Relaxed surfaces of GaNCa (P4/nmm)

Miller indices refer to the conventional cell with roughly a = 3.6 Å, c = 7.6 Å. A slab's termination, or an adsorbate's site, needn't be the most stable one. Unless it was free, the lattice is the bulk crystal's, which may come from another functional.

A (110) slab (10 Ca, 10 Ga and 10 N atoms), relaxed in r2SCAN:
30
Lattice="5.0372 0 0 0 7.5035 0 0 0 25.0945" pbc="T T F"
Ca 2.519 1.097 7.55
Ga 0 3.099 7.473
Ga 2.519 4.405 7.473
Ca 0 6.406 7.55
N 0 1.272 7.577
N 2.519 6.231 7.577
Ca 0 1.127 10.049
N 2.519 1.292 10.025
Ga 2.519 3.138 10.042
Ga 0 4.366 10.042
N 0 6.211 10.025
Ca 2.519 6.377 10.049
Ca 2.519 1.12 12.547
N 0 1.296 12.547
Ga 0 3.141 12.547
Ga 2.519 4.362 12.547
N 2.519 6.208 12.547
Ca 0 6.384 12.547
Ca 0 1.127 15.046
Ca 2.519 6.377 15.046
N 2.519 1.292 15.069
Ga 2.519 3.138 15.052
Ga 0 4.366 15.052
N 0 6.211 15.069
Ca 2.519 1.097 17.545
N 0 1.272 17.517
N 2.519 6.231 17.517
Ca 0 6.406 17.545
Ga 0 3.099 17.621
Ga 2.519 4.405 17.621
